Relaxed structures from a DFT study of In on Sn's site in free-standing monolayer 1T-SnS2

They can include metastable forms and reference structures, such as a clean host or a free molecule. Learned potentials proposed many of the starting structures, and made any amorphous part.

A slab (InS72Sn35, charge +1), relaxed in HSE06:
108
Lattice="21.9573 0 0 -10.9787 19.0156 0 0 0 19" pbc="T T F"
S 1.051 1.292 7.796
S 20.906 1.294 7.793
S 9.135 1.04 8.028
S 12.822 1.04 8.028
S 3.622 4.203 7.979
S 7.304 4.205 7.996
S 10.979 4.217 8.006
S 14.653 4.205 7.996
S 18.335 4.203 7.978
S 0 4.495 7.95
S 5.486 7.403 8.017
S 9.147 7.401 8.028
S 12.81 7.401 8.028
S 16.471 7.403 8.017
S -1.839 7.478 8.027
S 1.839 7.478 8.027
S 5.397 0.962 8.14
S 16.56 0.962 8.139
S -3.678 10.602 8.059
S 0 10.598 8.062
S 3.678 10.602 8.059
S 7.328 10.582 8.084
S 10.979 10.59 8.104
S 14.63 10.582 8.084
S -1.839 13.746 8.082
S 1.839 13.746 8.081
S -5.516 13.757 8.115
S 5.516 13.757 8.115
S -3.691 16.892 8.119
S 0 16.892 8.064
S 3.691 16.892 8.118
S 9.157 13.765 8.189
S 12.801 13.764 8.19
S 10.979 16.923 8.333
S -7.354 16.976 8.251
S 7.354 16.976 8.25
Sn 5.463 3.163 9.43
Sn 16.495 3.163 9.429
Sn -1.719 3.271 9.382
Sn 1.719 3.271 9.383
Sn -3.649 6.364 9.448
Sn 3.649 6.364 9.449
Sn 9.144 3.172 9.458
Sn 12.813 3.172 9.457
Sn 7.312 6.329 9.455
Sn 10.979 6.332 9.461
Sn 14.645 6.329 9.455
Sn 0 6.452 9.5
Sn -1.845 9.546 9.505
Sn 1.845 9.546 9.505
Sn 5.493 9.509 9.507
Sn 9.149 9.494 9.52
Sn 12.808 9.494 9.52
Sn 16.464 9.509 9.507
Sn -3.663 12.676 9.537
Sn 0 12.685 9.523
Sn 3.662 12.676 9.536
Sn -1.822 15.841 9.536
Sn 1.822 15.841 9.536
Sn -3.616 19.014 9.528
Sn 0 19.013 9.485
Sn 3.616 19.014 9.527
Sn 7.326 12.662 9.582
Sn 10.979 12.662 9.62
Sn 14.631 12.661 9.583
Sn -5.469 15.802 9.607
Sn 5.469 15.802 9.606
Sn 9.166 15.83 9.705
Sn 12.791 15.83 9.706
Sn -7.143 18.88 9.87
Sn 7.143 18.88 9.869
In 10.979 18.973 9.939
S 3.527 2.122 10.846
S 18.43 2.122 10.845
S 7.293 2.125 10.92
S 10.979 2.117 10.91
S 14.664 2.124 10.919
S -1.843 5.312 10.901
S 1.843 5.312 10.902
S 5.463 5.255 10.886
S 9.139 5.267 10.906
S 12.818 5.267 10.906
S 16.494 5.255 10.886
S -3.667 8.45 10.941
S 7.31 8.416 10.942
S 14.647 8.416 10.942
S 3.667 8.45 10.941
S 0 2.294 10.981
S 10.979 8.414 10.951
S 0 8.497 10.966
S -5.481 11.604 10.992
S -1.829 11.627 10.978
S 1.829 11.627 10.978
S 5.481 11.604 10.991
S 9.14 11.578 11.027
S 12.817 11.578 11.027
S -3.63 14.769 11.017
S 0 14.791 10.987
S 3.63 14.77 11.016
S -1.801 17.969 10.971
S 1.801 17.969 10.97
S -7.286 14.764 11.074
S 7.286 14.765 11.073
S 10.978 14.74 11.151
S -9.036 17.939 11.207
S -5.324 17.904 11.154
S 5.324 17.904 11.153
S 9.036 17.94 11.206

A slab (InS72Sn35, net moment 1 μB), relaxed in HSE06:
108
Lattice="21.9573 0 0 -10.9787 19.0156 0 0 0 19" pbc="T T F"
S 1.643 0.267 7.809
S 11.571 17.461 7.805
S 5.447 1.025 7.977
S 9.146 1.039 8.005
S 7.282 4.224 7.974
S 10.983 4.227 8.008
S 5.465 7.379 7.986
S 9.141 7.4 7.978
S 12.81 7.39 8.008
S -3.653 10.541 8.035
S 0.006 10.56 8.041
S 3.638 10.578 8.015
S 7.321 10.595 7.987
S 10.961 10.598 7.974
S 14.651 10.576 8.004
S -5.429 13.689 8.028
S -1.809 13.722 8.043
S 1.838 13.731 8.042
S 12.813 13.785 7.977
S -7.097 16.776 7.965
S -3.591 16.873 8.029
S 0.024 16.909 8.037
S 12.821 1.058 8.059
S 3.551 4.2 8.093
S 14.645 4.222 8.077
S -1.831 7.358 8.079
S 1.801 7.373 8.071
S 16.472 7.383 8.058
S 5.495 13.77 8.073
S 9.117 13.844 8.098
S 3.692 16.922 8.081
S 16.493 1.042 8.157
S 0.008 4.18 8.2
S 18.322 4.211 8.156
S 7.367 16.916 8.204
S 20.15 1.043 8.306
Sn 5.464 3.15 9.414
Sn 9.131 3.17 9.44
Sn 7.313 6.335 9.428
Sn 10.967 6.345 9.441
Sn 5.485 9.51 9.441
Sn 9.149 9.515 9.429
Sn 12.798 9.523 9.44
Sn -7.296 12.676 9.447
Sn 10.983 12.708 9.416
Sn -9.009 15.89 9.402
Sn -7.285 18.873 9.405
Sn -3.646 18.997 9.448
Sn 10.979 0.004 9.488
Sn 12.793 3.179 9.499
Sn 14.622 6.347 9.498
Sn 3.674 6.372 9.481
Sn -1.833 9.505 9.503
Sn 1.828 9.515 9.488
Sn 16.464 9.506 9.487
Sn -3.636 12.647 9.493
Sn 7.297 12.647 9.484
Sn 0.008 12.672 9.489
Sn 3.652 12.674 9.49
Sn -5.394 15.791 9.512
Sn -1.791 15.841 9.494
Sn 1.83 15.85 9.504
Sn 14.627 0.015 9.553
Sn 16.454 3.178 9.591
Sn 18.279 6.341 9.552
Sn -0.031 6.373 9.564
Sn 5.443 15.856 9.566
Sn 18.29 0.023 9.674
Sn 20.104 3.165 9.672
Sn 1.795 3.367 9.81
Sn 8.958 15.776 9.818
In 21.909 0.029 9.95
S 3.624 1.993 10.847
S 11.063 14.882 10.847
S 7.273 2.102 10.879
S 10.95 2.121 10.924
S 5.48 5.263 10.89
S 9.128 5.296 10.886
S 12.773 5.303 10.93
S 7.327 8.446 10.878
S 3.672 8.464 10.926
S 10.957 8.463 10.886
S 14.616 8.473 10.923
S -5.493 11.613 10.931
S 1.833 11.618 10.944
S 5.483 11.602 10.927
S 9.162 11.638 10.892
S 12.795 11.666 10.879
S -7.302 14.758 10.913
S -5.452 17.959 10.915
S -1.825 17.967 10.932
S 14.587 2.122 11.001
S -1.84 5.331 11.04
S 16.434 5.323 11
S -3.676 8.463 10.964
S 0.009 8.481 10.976
S -1.817 11.621 10.952
S -3.602 14.756 10.966
S 0.006 14.778 10.953
S 3.638 14.767 10.978
S -9.003 17.875 10.995
S 5.443 17.944 11.041
S 1.812 17.967 10.965
S 18.262 2.135 11.121
S 1.863 5.447 11.096
S 7.191 14.677 11.102
S 0.018 2.227 11.194
S 9.061 17.886 11.194

A slab (InS72Sn35, charge +2, net moment 1 μB), relaxed in rev-vdW-DF2:
108
Lattice="22.0974 0 0 -11.0487 19.1369 0 0 0 19" pbc="T T F"
S 0.991 1.324 7.506
S 21.106 1.323 7.508
S 3.671 4.213 7.897
S 7.36 4.231 7.949
S 14.738 4.231 7.949
S 18.428 4.212 7.899
S -0.002 4.502 7.875
S 9.191 1.045 7.997
S 12.906 1.045 7.996
S 11.049 4.248 7.966
S -1.851 7.51 7.973
S 1.851 7.51 7.971
S 5.529 7.453 7.963
S 9.21 7.462 7.987
S 12.888 7.462 7.987
S 16.569 7.453 7.964
S -3.704 10.672 8.022
S -0.001 10.658 8.019
S 3.704 10.672 8.02
S -0.001 16.995 8.036
S 5.421 0.949 8.142
S 16.677 0.949 8.141
S 7.385 10.672 8.057
S 11.049 10.688 8.09
S 14.713 10.673 8.058
S -1.856 13.833 8.054
S 1.855 13.832 8.053
S -5.568 13.869 8.116
S 5.567 13.868 8.114
S -3.732 16.997 8.114
S 3.731 16.996 8.112
S 9.236 13.918 8.234
S 12.862 13.919 8.236
S -7.457 17.111 8.33
S 7.456 17.109 8.327
S 11.048 17.219 8.572
Sn -1.773 3.301 9.326
Sn 1.773 3.3 9.322
Sn 5.525 3.181 9.418
Sn 16.572 3.18 9.418
Sn -3.683 6.41 9.426
Sn 3.683 6.409 9.423
Sn 7.367 6.374 9.442
Sn 14.731 6.374 9.442
Sn 9.211 3.195 9.457
Sn 12.887 3.195 9.456
Sn 11.049 6.378 9.458
Sn 0 6.494 9.472
Sn -1.855 9.605 9.495
Sn 1.855 9.605 9.494
Sn 5.528 9.571 9.499
Sn 9.208 9.558 9.527
Sn 12.889 9.558 9.527
Sn 16.569 9.572 9.5
Sn -3.681 12.754 9.549
Sn 0 12.762 9.525
Sn 3.681 12.754 9.547
Sn -1.828 15.938 9.549
Sn 1.828 15.938 9.548
Sn -3.622 19.135 9.548
Sn 0 19.134 9.487
Sn 3.622 19.134 9.545
Sn 7.366 12.742 9.614
Sn 14.731 12.742 9.616
Sn 11.048 12.74 9.675
Sn -5.487 15.903 9.671
Sn 5.487 15.902 9.668
Sn 9.203 15.918 9.863
Sn 12.893 15.919 9.864
Sn -7.162 19.009 9.963
Sn 7.162 19.007 9.959
In 11.047 18.934 10.474
S 11.049 2.133 10.948
S 3.526 2.159 10.89
S 18.571 2.157 10.89
S 0.001 2.252 10.907
S -1.844 5.308 10.897
S 1.844 5.306 10.895
S 5.487 5.284 10.9
S 9.195 5.306 10.936
S 12.903 5.306 10.936
S 16.611 5.283 10.901
S 7.343 2.147 10.962
S 14.755 2.146 10.961
S -3.681 8.485 10.962
S 0 8.532 10.986
S 3.681 8.485 10.959
S 7.349 8.466 10.97
S 11.049 8.47 10.989
S 14.749 8.466 10.971
S -5.503 11.663 11.039
S -1.835 11.687 11.014
S 1.836 11.687 11.013
S 5.502 11.662 11.037
S 0 14.877 11.032
S -1.801 18.083 11.018
S 1.802 18.083 11.017
S 9.189 11.647 11.091
S 12.908 11.647 11.092
S -3.633 14.853 11.082
S 3.633 14.853 11.08
S -7.293 14.83 11.19
S 7.292 14.828 11.188
S -5.323 18.024 11.246
S 5.323 18.024 11.243
S 11.048 14.819 11.299
S -8.977 17.996 11.494
S 8.974 17.994 11.493

A slab (InS72Sn35, charge +1), relaxed in rev-vdW-DF2:
108
Lattice="22.0974 0 0 -11.0487 19.1369 0 0 0 19" pbc="T T F"
S 1.625 0.293 7.765
S 11.609 17.588 7.764
S 5.478 1.042 7.918
S 9.206 1.057 7.949
S 7.337 4.247 7.926
S 5.498 7.433 7.948
S 9.198 7.447 7.93
S 14.737 10.636 7.948
S 7.36 10.657 7.946
S 11.039 10.659 7.923
S 12.886 13.873 7.915
S -7.145 16.884 7.903
S 12.906 1.064 8.013
S 11.051 4.248 7.958
S 14.752 4.241 8.036
S -1.838 7.402 8.043
S 1.811 7.416 8.039
S 12.895 7.442 7.957
S 16.581 7.428 8.014
S -3.663 10.601 7.989
S 0.002 10.618 8.004
S 3.67 10.638 7.981
S -5.462 13.781 7.966
S -1.819 13.808 7.992
S 1.854 13.826 8.003
S 5.531 13.86 8.036
S -3.617 16.978 7.967
S 0.036 17.009 7.988
S 3.719 17.027 8.04
S 16.605 1.058 8.126
S 3.547 4.2 8.068
S 18.436 4.228 8.128
S 9.184 13.964 8.064
S 0.034 4.172 8.186
S 7.453 17.022 8.183
S 20.282 1.048 8.298
Sn 5.504 3.169 9.401
Sn 9.193 3.189 9.421
Sn 7.362 6.374 9.416
Sn 11.039 6.384 9.425
Sn 5.52 9.571 9.435
Sn 9.209 9.574 9.414
Sn 12.883 9.582 9.419
Sn -7.342 12.759 9.418
Sn 11.057 12.786 9.396
Sn -9.078 15.995 9.368
Sn -7.343 19.003 9.37
Sn -3.672 19.116 9.42
Sn 11.047 0.003 9.47
Sn 14.717 0.016 9.546
Sn 12.874 3.199 9.486
Sn 3.696 6.412 9.483
Sn 14.716 6.388 9.486
Sn 18.394 6.384 9.547
Sn -1.846 9.567 9.496
Sn 1.838 9.577 9.49
Sn 16.569 9.568 9.47
Sn -3.661 12.729 9.472
Sn 7.343 12.73 9.48
Sn 0.006 12.755 9.482
Sn 3.674 12.756 9.488
Sn -5.434 15.895 9.479
Sn -1.805 15.942 9.472
Sn 1.841 15.952 9.495
Sn 16.554 3.2 9.591
Sn -0.03 6.414 9.568
Sn 5.479 15.956 9.565
Sn 18.402 0.027 9.688
Sn 20.226 3.187 9.689
Sn 1.808 3.385 9.829
Sn 9.02 15.878 9.826
In 22.043 0.031 9.956
S 3.635 2.011 10.873
S 7.33 2.119 10.892
S 11.01 2.137 10.941
S 5.518 5.291 10.914
S 9.185 5.318 10.903
S 7.365 8.507 10.899
S 11.036 8.524 10.902
S 14.703 8.535 10.94
S -5.532 11.693 10.941
S 9.226 11.713 10.911
S 12.878 11.73 10.889
S -7.356 14.861 10.913
S 11.124 14.984 10.869
S -5.499 18.076 10.914
S -1.843 18.081 10.942
S 14.683 2.141 11.028
S 12.853 5.338 10.95
S 16.535 5.351 11.029
S -3.695 8.526 10.988
S -0.002 8.541 11.008
S 3.704 8.525 10.956
S -1.834 11.692 10.974
S 1.844 11.694 10.975
S 5.519 11.667 10.954
S -3.644 14.862 10.972
S 0.006 14.88 10.973
S 3.651 14.869 11.005
S -9.064 17.991 11.002
S 1.818 18.074 10.987
S -1.853 5.367 11.078
S 1.876 5.475 11.137
S 7.244 14.775 11.134
S 5.474 18.057 11.076
S 0.031 2.248 11.236
S 18.361 2.157 11.166
S 9.116 17.985 11.234

A slab (InS72Sn35, net moment 1 μB), relaxed in rev-vdW-DF2:
108
Lattice="22.0974 0 0 -11.0487 19.1369 0 0 0 19" pbc="T T F"
S 1.89 1.089 8.007
S 5.528 1.063 8.022
S 9.206 1.061 8.011
S 12.887 1.062 8.005
S 16.565 1.064 8.005
S 20.216 1.09 7.997
S 0.002 4.261 8.009
S 3.687 4.257 8.02
S 7.361 4.251 8.016
S 11.047 4.251 8.006
S 14.733 4.252 8.007
S 18.414 4.259 8.01
S -1.841 7.447 8.012
S 1.843 7.446 8.015
S 5.523 7.443 8.012
S 9.204 7.442 8.008
S 12.892 7.444 8.006
S 16.574 7.445 8.007
S -3.682 10.633 8.015
S 0 10.634 8.015
S 3.681 10.631 8.013
S 7.363 10.63 8.007
S 11.049 10.634 8.011
S 14.734 10.632 8.01
S -5.521 13.82 8.016
S -1.84 13.82 8.016
S 1.838 13.819 8.012
S 5.52 13.817 8.006
S 9.206 13.815 8.01
S 12.894 13.816 8.015
S -7.358 17.008 8.014
S -3.679 17.008 8.016
S -0.001 17.008 8.013
S 3.677 17.009 8.005
S 7.36 17.006 7.997
S 11.051 16.96 8
In 0 -0.001 9.5
Sn 7.365 0 9.501
Sn 11.049 0 9.494
Sn 14.733 0 9.49
Sn 18.429 0.003 9.486
Sn -1.833 3.178 9.498
Sn 1.835 3.176 9.503
Sn 5.519 3.186 9.51
Sn 9.206 3.189 9.494
Sn 12.892 3.189 9.489
Sn 16.578 3.187 9.496
Sn -3.682 6.378 9.495
Sn 0 6.373 9.494
Sn 3.682 6.377 9.501
Sn 7.365 6.378 9.497
Sn 11.049 6.379 9.486
Sn 14.733 6.378 9.49
Sn -5.525 9.569 9.496
Sn -1.841 9.567 9.499
Sn 1.841 9.567 9.5
Sn 5.524 9.568 9.496
Sn 9.208 9.57 9.493
Sn 12.89 9.57 9.494
Sn -7.366 12.76 9.5
Sn -3.684 12.759 9.501
Sn 0 12.758 9.504
Sn 3.684 12.759 9.495
Sn 7.367 12.759 9.492
Sn 11.049 12.763 9.502
Sn -1.843 15.948 9.5
Sn 1.843 15.948 9.495
Sn -9.216 15.959 9.501
Sn -5.53 15.951 9.498
Sn 5.529 15.95 9.483
Sn 9.213 15.96 9.493
Sn -7.38 19.134 9.512
S 3.69 2.132 10.998
S 7.373 2.128 10.986
S 11.05 2.128 10.976
S 14.727 2.128 10.975
S 18.405 2.13 10.983
S -0.002 2.178 10.999
S -1.846 5.323 10.981
S 1.844 5.323 10.985
S 5.529 5.321 10.987
S 9.211 5.317 10.978
S 12.889 5.317 10.974
S 16.569 5.318 10.977
S -3.685 8.506 10.983
S -0.001 8.504 10.983
S 3.686 8.507 10.985
S 7.368 8.505 10.979
S 11.049 8.502 10.976
S 14.73 8.503 10.977
S -5.525 11.692 10.985
S -1.842 11.693 10.985
S 1.844 11.695 10.983
S 5.525 11.694 10.98
S 9.205 11.69 10.979
S 12.89 11.689 10.982
S -7.364 14.878 10.986
S -3.683 14.884 10.985
S 0.002 14.886 10.984
S 3.686 14.886 10.976
S 7.36 14.878 10.974
S 11.045 14.875 10.987
S -9.166 18.048 11.003
S 9.158 18.047 10.992
S -5.513 18.073 10.989
S -1.837 18.075 10.984
S 1.842 18.076 10.979
S 5.519 18.073 10.971

A slab (InS72Sn35, charge -1), relaxed in rev-vdW-DF2:
108
Lattice="22.0974 0 0 -11.0487 19.1369 0 0 0 19" pbc="T T F"
S 1.895 1.095 8.008
S 5.537 1.067 8.035
S 9.209 1.069 8.028
S 12.884 1.07 8.022
S 16.56 1.068 8.022
S 20.207 1.096 8.001
S 0.001 4.267 8.009
S 3.691 4.264 8.038
S 7.367 4.254 8.044
S 11.047 4.255 8.042
S 14.729 4.256 8.037
S 18.408 4.266 8.032
S -1.843 7.447 8.016
S 1.844 7.446 8.016
S 5.529 7.441 8.032
S 9.208 7.439 8.042
S 12.889 7.441 8.041
S 16.568 7.444 8.031
S -3.685 10.629 8.014
S -0.001 10.63 8.005
S 3.684 10.626 8.008
S 7.367 10.622 8.022
S 11.05 10.627 8.034
S 14.731 10.625 8.028
S -5.521 13.816 8.009
S -1.842 13.819 8.001
S 1.838 13.818 7.995
S 5.521 13.814 7.996
S 9.204 13.808 8.02
S 12.897 13.809 8.026
S -7.354 17.006 8.003
S -3.678 17.012 8.009
S -0.003 17.015 8.004
S 3.676 17.012 7.995
S 7.357 17.006 7.99
S 11.051 16.952 7.998
In 0 0 9.498
Sn 3.653 0 9.506
Sn 7.359 0 9.506
Sn 11.049 0 9.501
Sn 14.739 0 9.494
Sn 18.444 0 9.492
Sn -1.826 3.163 9.504
Sn 1.826 3.163 9.509
Sn 5.512 3.183 9.526
Sn 9.204 3.188 9.525
Sn 12.894 3.188 9.519
Sn 16.585 3.183 9.515
Sn -3.679 6.373 9.509
Sn 0 6.366 9.498
Sn 3.679 6.373 9.513
Sn 7.362 6.377 9.526
Sn 11.049 6.379 9.528
Sn 14.735 6.377 9.523
Sn -5.524 9.569 9.508
Sn -1.841 9.565 9.494
Sn 1.841 9.565 9.492
Sn 5.524 9.569 9.504
Sn 9.208 9.572 9.518
Sn 12.89 9.572 9.52
Sn -7.369 12.764 9.503
Sn -3.686 12.76 9.49
Sn 0 12.758 9.481
Sn 3.686 12.76 9.479
Sn 7.37 12.764 9.493
Sn 11.049 12.771 9.511
Sn -1.845 15.949 9.485
Sn 1.845 15.949 9.477
Sn -9.222 15.973 9.499
Sn -5.536 15.954 9.489
Sn 5.536 15.954 9.473
Sn 9.222 15.973 9.491
S 3.692 2.13 11.009
S 7.372 2.125 11.004
S 11.05 2.121 10.999
S 14.727 2.123 10.995
S 18.404 2.129 10.999
S -0.002 2.182 11.001
S -1.847 5.325 10.982
S 1.846 5.327 10.985
S 5.528 5.321 11.007
S 9.209 5.317 11.01
S 12.889 5.315 11.008
S 16.57 5.319 11.001
S -3.682 8.511 10.987
S 0 8.509 10.977
S 3.682 8.514 10.986
S 7.364 8.51 11
S 11.048 8.506 11.006
S 14.733 8.507 11.001
S -5.519 11.695 10.983
S -1.839 11.698 10.971
S 1.842 11.699 10.967
S 5.52 11.697 10.974
S 9.203 11.692 10.992
S 12.891 11.691 10.997
S -7.36 14.875 10.975
S -3.68 14.884 10.97
S 0.003 14.884 10.963
S 3.683 14.885 10.958
S 7.357 14.876 10.963
S 11.046 14.873 10.995
S -9.159 18.043 10.998
S 9.155 18.043 10.99
S -5.512 18.071 10.979
S -1.836 18.068 10.98
S 1.84 18.068 10.973
S 5.513 18.07 10.964
